Relaxed structures from a DFT study of Cl on O's site in amorphous In-Zn oxide (In:Zn = 1:5)

They can include metastable forms and reference structures, such as a clean host or a free molecule. Learned potentials proposed many of the starting structures, and made any amorphous part.

A periodic cell (ClIn12O77Zn60, charge +1), relaxed in r2SCAN:
150
Lattice="12.2209 0 0 0 12.2209 0 0 0 12.2209" pbc="T T T"
O 3.142 0.482 0.031
Zn 7.658 1.103 0.015
O 5.245 6.834 0.035
Zn 3.464 6.023 0.196
In 4.97 11.681 0.288
O 5.673 1.717 0.436
Zn 10.203 6.168 0.351
O 3.162 4.078 0.521
O 0.017 5.777 0.491
Zn 6.548 5.476 0.622
O 0.395 10.188 0.57
Zn 3.625 2.204 0.682
Zn 12.014 3.834 0.677
O 11.921 0.675 0.751
Zn 10.234 1.848 0.831
Zn 1.506 11.87 0.763
In 10.698 11.144 0.892
O 10.359 7.995 1.064
O 9.095 0.23 1.197
O 7.085 9.229 1.21
O 8.396 5.891 1.27
O 2.916 7.655 1.32
In 4.958 8.564 1.284
Zn 1.273 8.696 1.275
Zn 8.37 7.86 1.641
O 10.692 3.298 2.036
O 8.022 2.764 2.111
O 5.519 4.712 2.108
O 4.936 10.666 2.157
In 5.991 2.709 2.374
Zn 0.08 6.041 2.427
Zn 3.465 4.399 2.463
O 3.849 2.418 2.645
Zn 9.032 4.493 2.59
O 1.989 11.806 2.683
Cl 1.114 3.946 2.811
Zn 8.582 1.033 2.863
O 0.636 7.847 2.936
Zn 6.683 10.217 2.913
O 10.866 10.525 2.953
O 5.747 7.65 3.068
In 10.792 8.263 3.341
Zn 2.605 7.539 3.388
Zn 3.499 10.82 3.431
O 10.668 6.076 3.458
O 8.735 8.731 3.461
Zn 0.244 11.497 3.549
Zn 5.285 5.925 3.646
O 7.515 11.814 3.57
O 3.25 5.808 3.789
In 2.605 1.348 3.921
Zn 11.201 2.401 3.87
Zn 9.145 10.726 3.885
O 0.506 1.196 4.257
O 2.986 9.175 4.304
O 6.236 2.179 4.409
Zn 7.157 7.99 4.369
O 9.611 1.433 4.461
O 8.536 4.567 4.569
O 4.054 0.024 4.768
Zn 6.075 0.227 4.763
Zn 8.089 2.711 4.855
O 6.361 9.73 4.922
Zn 1.158 4.012 5.229
Zn 10.35 5.193 5.17
O 5.322 4.911 5.294
O 2.733 2.931 5.409
Zn 4.776 3.064 5.436
O 0.416 10.831 5.402
O 11.489 3.608 5.464
Zn 4.624 9.124 5.466
O 10.888 8.26 5.562
Zn 3.453 5.715 5.839
O 9.354 10.918 5.8
Zn 7.146 5.174 5.86
Zn 1.907 9.805 5.908
O 1.252 5.786 5.97
Zn 0.219 7.315 6.05
Zn 0.778 0.456 6.07
O 7.463 7.106 6.051
O 4.189 7.426 6.412
Zn 11.083 10.079 6.378
In 9.431 0.617 6.561
Zn 9.287 7.587 6.63
In 7.456 10.322 6.727
O 6.359 12.088 6.669
O 8.332 2.318 6.772
O 3.558 10.151 6.867
In 4.22 12.141 7.045
O 11.421 0.861 7.143
O 10.024 5.787 7.114
O 4.771 2.096 7.154
Zn 11.536 2.791 7.257
Zn 5.907 7.271 7.292
O 1.276 8.353 7.333
O 2.208 0.687 7.365
Zn 9.011 4.061 7.613
Zn 6.587 2.434 7.741
O 7.114 4.409 7.688
O 3.123 4.838 7.652
In 2.845 2.7 7.799
Zn 3.187 8.383 7.796
O 8.97 9.161 7.818
Zn 1.163 5.261 7.869
O 6.169 9.142 7.861
O 11.703 10.409 8.2
O 0.87 3.328 8.285
O 8.541 11.967 8.587
Zn 0.252 12.172 8.659
O 10.221 3.115 8.771
O 5.463 6.449 9.03
Zn 0.288 8.761 8.962
Zn 7.699 8.401 9.082
Zn 3.732 5.788 9.152
O 4.74 11.873 9.23
O 0.01 5.772 9.327
In 10.216 6.384 9.273
Zn 5.122 9.978 9.325
Zn 6.717 0.061 9.446
Zn 6.901 5.232 9.418
In 9.968 10.556 9.393
O 8.223 6.628 9.496
Zn 9.38 1.472 9.635
O 6.952 1.972 9.594
O 3.751 8.537 9.595
O 10.753 8.337 9.804
Zn 11.662 3.864 9.869
O 10.881 0.275 10
O 3.665 2.562 10.023
Zn 3.211 0.566 10.147
O 1.429 12.216 10.164
Zn 5.386 7.679 10.549
O 6.639 9.159 10.479
Zn 5.577 2.727 10.734
O 2.608 5.64 10.665
O 0.962 8.358 10.851
Zn 2.334 3.674 10.96
O 10.135 5.02 11.006
Zn 0.844 6.41 11.006
Zn 0.091 1.062 11.076
Zn 2.641 9.161 11.058
Zn 8.561 3.974 11.232
O 6.682 4.36 11.178
O 0.486 3.034 11.297
O 6.793 11.768 11.449
O 9.101 2.181 11.489
O 9.682 10.201 11.501
Zn 11.224 8.753 11.661
Zn 7.735 10.064 11.803
O 4.131 9.839 11.95

A periodic cell (ClIn12O77Zn60, charge +1), relaxed in HSE06:
150
Lattice="12.2209 0 0 0 12.2209 0 0 0 12.2209" pbc="T T T"
O 3.151 0.47 0.031
O 5.242 6.841 0.029
Zn 7.656 1.112 0.052
Zn 3.468 6.019 0.195
In 4.959 11.664 0.288
O 5.663 1.733 0.446
Zn 10.197 6.163 0.354
O 3.145 4.071 0.528
O 0.007 5.779 0.493
Zn 6.541 5.476 0.613
O 0.389 10.185 0.569
O 11.924 0.664 0.742
Zn 3.633 2.195 0.693
Zn 12.03 3.838 0.687
Zn 10.237 1.833 0.83
Zn 1.506 11.867 0.777
In 10.707 11.142 0.896
O 10.36 7.992 1.062
O 9.112 0.22 1.207
O 7.084 9.211 1.205
O 8.394 5.877 1.271
O 2.917 7.659 1.319
In 4.96 8.556 1.284
Zn 1.258 8.686 1.279
Zn 8.384 7.857 1.644
O 10.688 3.289 2.03
O 8.001 2.732 2.091
O 5.51 4.703 2.099
O 4.938 10.662 2.149
In 5.981 2.713 2.376
Zn 0.072 6.048 2.429
Zn 3.451 4.381 2.472
Zn 9.008 4.458 2.577
O 3.844 2.41 2.656
O 1.989 11.811 2.692
Cl 1.099 3.945 2.813
Zn 8.574 1.018 2.868
O 0.631 7.851 2.94
Zn 6.678 10.202 2.907
O 10.871 10.522 2.951
O 5.745 7.651 3.065
Zn 2.608 7.547 3.377
In 10.794 8.263 3.35
Zn 3.505 10.827 3.425
O 10.678 6.098 3.475
O 8.743 8.726 3.461
Zn 5.264 5.923 3.627
Zn 0.249 11.493 3.567
O 7.516 11.793 3.564
O 3.239 5.807 3.784
In 2.609 1.347 3.931
Zn 11.203 2.391 3.885
Zn 9.149 10.714 3.895
O 0.522 1.198 4.265
O 2.992 9.181 4.303
O 6.241 2.175 4.395
Zn 7.161 7.988 4.369
O 9.607 1.424 4.461
O 8.534 4.551 4.559
O 4.053 0.031 4.763
Zn 6.079 0.224 4.756
Zn 8.092 2.699 4.865
O 6.367 9.721 4.923
Zn 1.154 4.019 5.228
Zn 10.344 5.183 5.164
O 5.322 4.913 5.281
O 2.735 2.936 5.399
Zn 4.78 3.064 5.431
O 0.418 10.834 5.417
O 11.487 3.603 5.471
Zn 4.623 9.127 5.47
O 10.888 8.264 5.564
Zn 3.457 5.717 5.839
O 9.348 10.931 5.808
Zn 7.144 5.173 5.852
Zn 1.918 9.813 5.905
O 1.244 5.786 5.979
O 7.461 7.099 6.047
Zn 0.777 0.456 6.081
Zn 0.223 7.325 6.065
O 4.186 7.43 6.415
Zn 11.078 10.078 6.385
In 9.433 0.617 6.563
Zn 9.281 7.588 6.638
In 7.453 10.321 6.716
O 6.358 12.075 6.657
O 8.34 2.307 6.775
O 3.568 10.169 6.865
In 4.233 12.151 7.039
O 11.414 0.858 7.143
O 4.776 2.099 7.148
O 10.029 5.791 7.116
O 2.236 0.7 7.345
Zn 11.542 2.785 7.268
Zn 5.902 7.274 7.291
O 1.273 8.371 7.339
Zn 9.016 4.064 7.612
Zn 6.593 2.439 7.749
O 7.121 4.407 7.681
O 3.126 4.828 7.653
In 2.852 2.699 7.783
Zn 3.185 8.402 7.787
O 6.18 9.142 7.847
O 8.969 9.183 7.813
Zn 1.166 5.243 7.869
O 11.685 10.407 8.213
O 0.884 3.318 8.278
O 8.546 11.978 8.604
Zn 0.233 12.165 8.673
O 10.223 3.118 8.771
O 5.458 6.459 9.038
Zn 0.279 8.767 8.972
Zn 7.705 8.415 9.077
Zn 3.75 5.75 9.159
O 4.748 11.877 9.222
O 0.005 5.771 9.322
In 10.22 6.389 9.272
Zn 5.123 9.982 9.292
Zn 6.905 5.252 9.404
O 8.233 6.636 9.445
In 9.962 10.572 9.397
Zn 6.72 0.072 9.476
Zn 9.388 1.471 9.639
O 6.943 1.978 9.6
O 3.756 8.555 9.583
O 10.746 8.33 9.807
Zn 11.653 3.876 9.873
O 10.886 0.275 10.003
O 3.664 2.571 10.023
Zn 3.217 0.578 10.14
O 1.435 0.009 10.151
Zn 5.384 7.704 10.547
O 6.644 9.179 10.465
Zn 5.581 2.734 10.747
O 2.61 5.64 10.666
O 0.962 8.357 10.859
Zn 2.329 3.675 10.961
O 10.121 5.037 10.99
Zn 0.843 6.41 10.997
Zn 2.649 9.158 11.043
Zn 0.102 1.063 11.075
Zn 8.567 3.963 11.232
O 6.694 4.372 11.165
O 0.475 3.04 11.296
O 9.098 2.172 11.492
O 9.684 10.215 11.499
O 6.78 11.779 11.483
Zn 11.214 8.765 11.658
Zn 7.728 10.071 11.808
O 4.129 9.825 11.967

A periodic cell (In12O78Zn60), relaxed in r2SCAN:
150
Lattice="12.2209 0 0 0 12.2209 0 0 0 12.2209" pbc="T T T"
O 3.138 0.478 0.031
O 5.241 6.834 0.011
Zn 7.679 1.15 0.072
Zn 3.518 5.906 0.295
In 4.966 11.689 0.291
O 5.637 1.753 0.433
Zn 10.352 6.072 0.451
O 2.893 4.031 0.608
Zn 6.596 5.509 0.59
O 0.098 5.742 0.581
O 0.402 10.134 0.568
Zn 3.589 2.22 0.691
O 11.969 0.642 0.752
Zn 10.324 1.892 0.791
Zn 1.524 11.817 0.763
In 10.714 11.143 0.881
Zn 0.253 3.762 1.042
O 10.384 7.972 1.058
O 9.153 0.273 1.192
O 8.446 5.863 1.25
O 7.086 9.184 1.198
O 2.918 7.621 1.333
In 4.942 8.547 1.285
Zn 1.219 8.589 1.277
Zn 8.415 7.84 1.588
O 5.447 4.742 1.957
O 7.993 2.769 2.074
O 10.76 3.267 2.067
O 4.961 10.671 2.156
In 5.942 2.79 2.35
Zn 2.964 4.284 2.595
Zn 9.084 4.463 2.586
Zn 0.204 5.872 2.63
O 3.787 2.443 2.658
O 1.99 11.779 2.686
Zn 8.604 1.059 2.851
O 1.022 4.121 2.908
Zn 6.711 10.202 2.891
O 10.871 10.495 2.937
O 0.628 7.783 2.971
O 5.652 7.628 3.092
In 10.79 8.202 3.319
Zn 2.61 7.554 3.391
O 8.727 8.701 3.442
Zn 3.516 10.817 3.422
Zn 5.159 5.843 3.521
O 10.651 6.035 3.463
Zn 0.239 11.473 3.541
O 7.543 11.806 3.538
O 3.162 5.79 3.813
In 2.578 1.337 3.929
Zn 11.237 2.443 3.851
Zn 9.161 10.704 3.871
O 0.488 1.178 4.235
Zn 7.123 7.948 4.319
O 2.983 9.186 4.31
O 6.224 2.183 4.364
O 9.616 1.454 4.461
O 8.52 4.554 4.558
O 4.064 0.03 4.748
Zn 6.086 0.229 4.712
Zn 8.075 2.703 4.853
Zn 1.124 4.1 4.907
O 6.367 9.712 4.894
O 5.297 4.905 5.229
Zn 10.335 5.164 5.185
O 2.698 2.971 5.363
Zn 4.746 3.06 5.384
O 0.407 10.828 5.405
O 11.498 3.605 5.481
Zn 4.628 9.107 5.451
O 10.881 8.249 5.558
Zn 7.111 5.17 5.817
Zn 3.425 5.7 5.841
O 9.364 10.93 5.787
Zn 1.912 9.823 5.917
O 1.212 5.749 5.971
O 7.451 7.101 6.023
Zn 0.221 7.305 6.042
Zn 0.745 0.462 6.056
O 4.18 7.416 6.404
Zn 11.076 10.059 6.382
In 9.444 0.637 6.54
Zn 9.273 7.572 6.619
O 6.372 12.087 6.621
In 7.459 10.316 6.688
O 8.322 2.321 6.776
O 3.576 10.152 6.864
In 4.239 12.148 7.017
O 4.762 2.107 7.118
O 10.021 5.784 7.123
O 11.421 0.891 7.16
O 2.221 0.688 7.3
Zn 11.576 2.836 7.285
Zn 5.904 7.26 7.276
O 1.274 8.361 7.323
Zn 9.005 4.059 7.625
O 3.11 4.838 7.646
Zn 6.57 2.451 7.735
In 2.814 2.707 7.717
O 7.102 4.424 7.662
Zn 3.184 8.37 7.789
O 6.171 9.14 7.833
O 8.969 9.17 7.796
Zn 1.119 5.207 7.854
O 11.707 10.413 8.201
O 0.89 3.295 8.382
O 8.554 11.985 8.605
Zn 0.237 12.186 8.661
O 10.236 3.137 8.792
O 5.446 6.458 9.022
Zn 0.298 8.75 8.966
Zn 7.69 8.421 9.066
Zn 3.735 5.734 9.169
O 4.764 11.894 9.215
In 10.231 6.395 9.28
Zn 5.114 9.995 9.276
Zn 6.904 5.251 9.396
O 0.026 5.763 9.357
O 8.226 6.647 9.441
In 9.972 10.559 9.398
Zn 6.741 0.076 9.477
Zn 9.41 1.481 9.642
O 6.94 1.988 9.583
O 3.745 8.577 9.584
O 10.751 8.36 9.795
O 10.898 0.27 10.03
O 3.681 2.58 10.04
Zn 11.603 3.886 10.022
O 1.45 0.031 10.129
Zn 3.234 0.596 10.137
Zn 5.355 7.701 10.536
O 6.624 9.186 10.46
Zn 5.584 2.737 10.741
O 2.662 5.609 10.71
O 0.969 8.307 10.844
Zn 2.286 3.648 10.919
O 10.134 5.064 11.002
Zn 0.13 1.085 11.083
Zn 0.877 6.346 11.07
Zn 2.636 9.127 11.081
O 6.699 4.378 11.15
Zn 8.579 4.005 11.257
O 0.467 3.035 11.413
O 9.119 2.205 11.488
O 9.671 10.193 11.508
O 6.81 11.8 11.492
Zn 11.225 8.73 11.658
Zn 7.721 10.069 11.802
O 4.111 9.839 11.974

A periodic cell (ClIn12O77Zn60, charge -1), relaxed in r2SCAN:
150
Lattice="12.2209 0 0 0 12.2209 0 0 0 12.2209" pbc="T T T"
O 5.321 6.87 0.027
O 3.208 0.403 0.066
Zn 7.747 1.014 0.081
Zn 4.096 5.375 0.237
In 5.051 11.613 0.344
Zn 11.864 3.998 0.408
O 11.916 0.49 0.631
Zn 10.351 6.307 0.564
O 5.851 1.51 0.739
Zn 6.781 5.675 0.651
O 0.129 5.868 0.691
O 0.411 10.097 0.65
Zn 10.388 1.783 0.841
Zn 1.546 11.765 0.789
In 10.666 11.018 0.926
Zn 3.622 2.053 0.956
O 10.349 8.209 1.061
O 7.059 9.339 1.187
O 9.166 0.253 1.293
In 4.884 8.541 1.318
Zn 1.291 8.586 1.329
O 8.514 6.056 1.37
Cl 1.394 2.692 1.54
O 2.957 7.752 1.566
Zn 8.333 7.993 1.667
O 5.403 4.837 1.828
O 10.741 3.327 1.974
O 8.021 2.959 2.184
O 4.883 10.626 2.225
In 5.963 2.909 2.371
Zn 9.133 4.594 2.643
O 1.975 11.809 2.727
Zn 0.295 5.738 2.756
Zn 8.469 1.149 2.857
O 3.825 2.665 2.862
Zn 6.646 10.212 2.938
O 5.891 7.545 2.983
O 0.578 7.774 3.037
O 10.836 10.519 2.99
Zn 2.561 4.285 3.094
In 10.777 8.218 3.328
O 10.627 6.026 3.407
Zn 5.147 5.867 3.479
Zn 2.527 7.6 3.497
O 8.723 8.754 3.504
Zn 3.473 10.822 3.502
Zn 0.213 11.474 3.541
O 7.481 11.835 3.545
Zn 11.104 2.44 3.806
In 2.474 1.366 3.938
O 3.243 5.889 3.911
Zn 9.111 10.764 3.875
O 0.364 1.19 4.218
O 6.217 2.209 4.357
Zn 7.156 7.91 4.382
O 2.942 9.222 4.433
O 9.468 1.532 4.478
O 8.432 4.714 4.615
Zn 6.049 0.283 4.726
O 4.009 0.098 4.789
Zn 8.016 2.852 4.866
Zn 0.895 4.308 4.864
O 6.302 9.663 4.887
O 5.274 4.876 5.203
Zn 10.229 5.316 5.215
O 2.527 3.041 5.321
Zn 4.659 3.041 5.287
O 11.327 3.7 5.332
O 0.346 10.817 5.396
Zn 4.591 9.087 5.525
O 10.823 8.253 5.588
O 9.261 10.94 5.804
Zn 7.02 5.248 5.882
Zn 3.449 5.7 5.918
O 1.227 5.871 5.98
Zn 0.236 7.428 6.016
Zn 1.885 9.931 6.014
Zn 0.416 0.484 6.052
O 7.452 7.165 6.139
Zn 10.99 10.109 6.35
O 4.213 7.403 6.491
In 9.07 0.664 6.565
In 7.399 10.208 6.646
O 6.453 12.076 6.61
O 8.097 2.46 6.819
Zn 9.286 7.593 6.769
O 3.586 10.203 6.908
O 11.068 0.93 7.039
O 4.619 2.097 7.025
In 4.233 12.182 7.043
Zn 11.275 2.824 7.061
O 10.01 5.798 7.205
O 1.939 0.552 7.323
O 1.3 8.395 7.34
Zn 5.889 7.197 7.441
In 2.593 2.659 7.595
Zn 8.846 4.157 7.682
O 3.072 4.828 7.715
Zn 6.329 2.663 7.821
O 6.949 4.589 7.773
Zn 1.117 5.34 7.823
Zn 3.193 8.379 7.827
O 0.652 3.413 7.946
O 6.169 9.096 7.868
O 8.949 9.245 7.885
O 11.741 10.366 8.148
Zn 0.608 11.944 8.636
O 8.605 12.178 8.727
O 10.128 3.241 8.804
Zn 0.305 8.696 8.979
O 5.361 6.476 9.209
Zn 7.728 8.379 9.154
O 4.797 11.904 9.159
Zn 3.699 5.605 9.296
Zn 5.173 10.029 9.278
In 10.029 10.629 9.332
O 0.139 5.758 9.45
In 10.315 6.299 9.434
Zn 6.742 0.23 9.487
O 8.308 6.609 9.527
Zn 9.692 1.469 9.602
O 2.993 2.24 9.6
Zn 11.836 3.767 9.624
Zn 6.874 5.322 9.597
O 3.657 8.751 9.598
O 6.579 2.134 9.658
O 11.228 0.276 9.8
O 10.767 8.311 9.805
Zn 3.245 0.447 10.181
O 1.652 11.543 10.312
O 6.61 9.144 10.473
Zn 5.104 7.862 10.634
Zn 2.369 3.476 10.886
O 2.716 5.472 10.943
O 1.017 8.369 10.857
Zn 2.471 9.735 10.872
Zn 0.272 0.94 11.051
Zn 5.68 2.832 11.146
O 0.44 2.945 11.127
Zn 1.056 6.442 11.177
Zn 8.765 3.897 11.313
O 6.941 4.428 11.325
O 10.289 5.032 11.265
O 9.687 10.296 11.409
O 6.824 11.78 11.4
O 9.197 2.052 11.456
Zn 11.349 8.774 11.624
Zn 7.746 10.062 11.733
O 4.134 9.829 11.941
O 4.061 3.471 11.96

A periodic cell (ClIn12O77Zn60, charge -1), relaxed in HSE06:
150
Lattice="12.2209 0 0 0 12.2209 0 0 0 12.2209" pbc="T T T"
O 5.316 6.872 0.025
O 3.232 0.391 0.065
Zn 7.737 1.024 0.101
Zn 4.103 5.374 0.208
In 5.045 11.592 0.341
Zn 11.986 3.951 0.527
Zn 10.357 6.272 0.529
O 11.899 0.49 0.615
Zn 6.782 5.666 0.643
O 0.397 10.103 0.645
O 0.124 5.844 0.675
O 5.843 1.532 0.756
Zn 10.366 1.785 0.839
Zn 1.538 11.782 0.791
Zn 3.667 2.048 0.948
In 10.665 11.034 0.924
O 10.362 8.173 1.053
O 7.067 9.311 1.18
O 9.162 0.253 1.296
In 4.886 8.532 1.32
O 8.522 6.035 1.359
Zn 1.272 8.603 1.357
Cl 1.412 2.569 1.55
O 2.953 7.794 1.578
Zn 8.366 7.983 1.651
O 5.418 4.827 1.826
O 10.754 3.307 1.989
O 8.021 2.942 2.21
O 4.894 10.62 2.213
In 5.97 2.915 2.388
Zn 9.129 4.588 2.651
O 1.973 11.803 2.725
Zn 0.295 5.742 2.765
Zn 8.464 1.129 2.87
O 3.826 2.674 2.867
Zn 6.65 10.191 2.928
O 5.876 7.551 2.988
O 0.57 7.777 3.05
O 10.835 10.514 2.973
Zn 2.562 4.289 3.104
In 10.772 8.201 3.326
O 10.63 6.026 3.423
Zn 5.138 5.864 3.47
Zn 2.534 7.611 3.499
O 8.731 8.743 3.494
Zn 3.48 10.828 3.488
O 7.481 11.811 3.542
Zn 0.216 11.462 3.551
Zn 11.114 2.423 3.835
In 2.48 1.367 3.93
O 3.244 5.902 3.92
Zn 9.119 10.749 3.881
O 0.384 1.178 4.224
O 6.218 2.201 4.355
Zn 7.157 7.914 4.375
O 2.952 9.236 4.434
O 9.473 1.513 4.482
O 8.44 4.692 4.627
Zn 6.048 0.276 4.721
O 3.999 0.105 4.781
Zn 8.021 2.832 4.87
Zn 0.9 4.287 4.889
O 6.312 9.659 4.891
O 5.275 4.868 5.194
Zn 10.238 5.289 5.221
O 2.525 3.02 5.333
Zn 4.657 3.034 5.292
O 11.335 3.676 5.365
O 0.338 10.811 5.402
Zn 4.593 9.099 5.537
O 10.811 8.252 5.582
O 9.257 10.957 5.807
Zn 7.018 5.236 5.881
Zn 3.453 5.705 5.917
O 1.2 5.867 5.987
Zn 0.228 7.433 6.023
Zn 1.888 9.933 6.005
Zn 0.434 0.474 6.053
O 7.437 7.151 6.127
Zn 10.981 10.1 6.361
O 4.202 7.412 6.497
In 9.113 0.67 6.566
In 7.398 10.232 6.638
O 6.42 12.065 6.604
O 8.111 2.435 6.82
Zn 9.262 7.591 6.759
O 3.584 10.222 6.908
O 11.091 0.929 7.043
O 4.615 2.093 7.03
In 4.232 12.191 7.038
Zn 11.307 2.821 7.113
O 10.007 5.801 7.201
O 1.945 0.554 7.333
O 1.286 8.41 7.337
Zn 5.882 7.216 7.433
In 2.594 2.654 7.605
Zn 8.85 4.149 7.681
O 3.07 4.821 7.706
Zn 6.338 2.644 7.825
O 6.955 4.567 7.766
Zn 1.113 5.315 7.822
Zn 3.177 8.4 7.818
O 6.175 9.112 7.846
O 8.95 9.267 7.863
O 0.665 3.404 8.019
O 11.728 10.375 8.159
Zn 0.605 11.944 8.65
O 8.606 12.169 8.729
O 10.123 3.235 8.812
Zn 0.297 8.706 8.985
Zn 7.72 8.421 9.133
O 5.354 6.49 9.203
Zn 5.153 10.027 9.248
O 4.797 11.904 9.15
Zn 3.705 5.605 9.279
In 10.029 10.639 9.339
O 0.119 5.803 9.421
In 10.297 6.351 9.401
O 8.295 6.643 9.434
Zn 6.736 0.228 9.507
Zn 9.679 1.465 9.609
O 3 2.237 9.598
Zn 6.878 5.353 9.57
O 3.653 8.754 9.59
O 6.576 2.127 9.665
Zn 11.789 3.837 9.683
O 11.22 0.281 9.804
O 10.752 8.341 9.808
Zn 3.247 0.444 10.176
O 1.651 11.55 10.323
O 6.607 9.173 10.456
Zn 5.115 7.881 10.634
Zn 2.367 3.473 10.873
O 2.71 5.47 10.92
O 1.009 8.37 10.858
Zn 2.473 9.728 10.873
Zn 0.254 0.966 11.047
Zn 5.695 2.852 11.153
O 0.434 2.969 11.15
O 10.256 5.088 11.17
Zn 1.048 6.439 11.151
Zn 8.778 3.907 11.268
O 6.95 4.447 11.296
O 9.686 10.309 11.417
O 6.809 11.789 11.428
O 9.181 2.064 11.461
Zn 11.347 8.791 11.627
Zn 7.736 10.069 11.737
O 4.144 9.81 11.944
O 4.056 3.478 11.951

A periodic cell (In12O78Zn60), relaxed in r2SCAN:
150
Lattice="12.2209 0 0 0 12.2209 0 0 0 12.2209" pbc="T T T"
O 3.165 0.412 0.015
O 5.328 6.862 -0.001
Zn 7.705 1.062 0.056
Zn 3.727 5.761 0.224
In 5.016 11.599 0.316
Zn 10.306 6.074 0.414
O 0.06 5.702 0.523
O 12.014 0.602 0.721
O 5.775 1.548 0.651
Zn 6.631 5.561 0.703
O 0.447 10.121 0.664
Zn 10.363 1.844 0.788
Zn 3.654 2.062 0.753
Zn 1.595 11.718 0.811
In 10.748 11.108 0.889
Zn 0.178 3.734 0.991
O 10.347 7.984 1.009
Zn 1.337 8.456 1.009
O 9.187 0.266 1.23
O 7.084 9.235 1.162
O 8.46 5.91 1.329
O 2.974 7.43 1.347
In 4.9 8.519 1.287
Zn 8.382 7.88 1.59
O 5.306 4.786 2.034
O 10.797 3.222 2.071
O 8.021 2.885 2.155
O 4.935 10.599 2.194
In 5.958 2.834 2.349
Zn 0.222 5.883 2.536
O 3.713 2.493 2.628
Zn 9.133 4.53 2.648
O 1.203 4.19 2.718
Zn 3.149 4.354 2.729
O 2.028 11.796 2.723
Zn 8.545 1.105 2.841
O 0.623 7.792 2.821
Zn 6.71 10.184 2.88
O 10.863 10.495 2.942
O 5.804 7.582 3.017
In 10.813 8.202 3.27
O 10.686 6.007 3.44
Zn 2.535 7.559 3.35
O 8.754 8.718 3.436
Zn 3.527 10.806 3.482
Zn 0.258 11.431 3.508
O 7.515 11.814 3.513
Zn 5.197 5.92 3.647
In 2.533 1.341 3.926
Zn 11.14 2.378 3.873
O 3.197 5.863 3.918
Zn 9.151 10.737 3.855
O 0.433 1.158 4.196
O 6.168 2.205 4.348
Zn 7.189 7.926 4.329
O 2.972 9.155 4.319
O 9.492 1.488 4.499
O 8.508 4.616 4.622
Zn 6.085 0.252 4.706
O 4.048 0.065 4.768
Zn 1.094 4.127 4.791
Zn 8 2.773 4.877
O 6.338 9.666 4.855
Zn 10.339 5.196 5.208
O 2.639 2.969 5.334
O 5.306 4.901 5.297
Zn 4.708 3.067 5.395
O 11.497 3.618 5.392
O 0.391 10.792 5.37
O 10.865 8.242 5.543
Zn 4.616 9.06 5.453
O 9.314 10.939 5.781
Zn 7.115 5.199 5.902
O 1.168 5.748 5.915
Zn 3.39 5.714 5.906
Zn 1.901 9.822 5.925
Zn 0.551 0.45 6.025
Zn 0.216 7.328 6.039
O 7.459 7.137 6.072
Zn 11.035 10.083 6.336
O 4.192 7.405 6.455
In 9.225 0.653 6.58
In 7.425 10.232 6.614
O 6.432 12.058 6.594
Zn 9.289 7.585 6.672
O 8.141 2.383 6.825
O 3.579 10.169 6.83
In 4.247 12.15 7.011
O 11.229 0.886 7.079
O 4.674 2.073 7.076
O 10.002 5.774 7.144
Zn 11.468 2.801 7.191
O 1.297 8.33 7.33
O 2.014 0.577 7.367
Zn 5.9 7.207 7.353
In 2.683 2.647 7.691
Zn 8.914 4.063 7.692
O 3.045 4.811 7.658
O 7.028 4.526 7.783
Zn 1.054 5.206 7.791
Zn 3.205 8.395 7.809
O 6.17 9.104 7.817
O 8.959 9.23 7.828
Zn 6.397 2.601 7.863
O 11.753 10.366 8.143
O 0.75 3.311 8.281
Zn 0.541 11.999 8.612
O 8.633 12.15 8.739
O 10.217 3.164 8.79
Zn 0.308 8.687 8.967
O 5.354 6.495 9.122
Zn 7.686 8.439 9.097
O 4.807 11.894 9.141
Zn 3.678 5.674 9.19
Zn 5.167 10.025 9.227
In 10.237 6.349 9.299
In 10.039 10.582 9.338
O 0.051 5.78 9.353
Zn 6.748 0.225 9.516
O 8.241 6.676 9.452
Zn 9.711 1.437 9.625
Zn 6.861 5.349 9.559
O 3.652 8.762 9.596
O 6.569 2.126 9.724
O 3.297 2.341 9.713
O 10.763 8.335 9.76
O 11.236 0.254 9.899
Zn 11.71 3.85 9.963
Zn 3.249 0.465 10.114
O 1.662 11.578 10.249
O 6.58 9.185 10.456
Zn 5.145 7.833 10.579
Zn 2.366 3.567 10.845
O 2.628 5.565 10.773
Zn 2.433 9.767 10.808
Zn 5.467 2.952 11.037
O 10.162 4.999 10.997
O 0.969 8.355 10.954
Zn 0.333 0.934 11.099
Zn 0.902 6.39 11.062
Zn 8.632 3.886 11.221
O 6.823 4.445 11.293
O 9.174 2.081 11.439
O 0.567 2.947 11.405
O 9.715 10.254 11.445
O 6.819 11.761 11.434
Zn 11.214 8.717 11.627
Zn 7.753 10.048 11.744
O 3.998 9.827 12.022
O 3.93 3.728 12.094
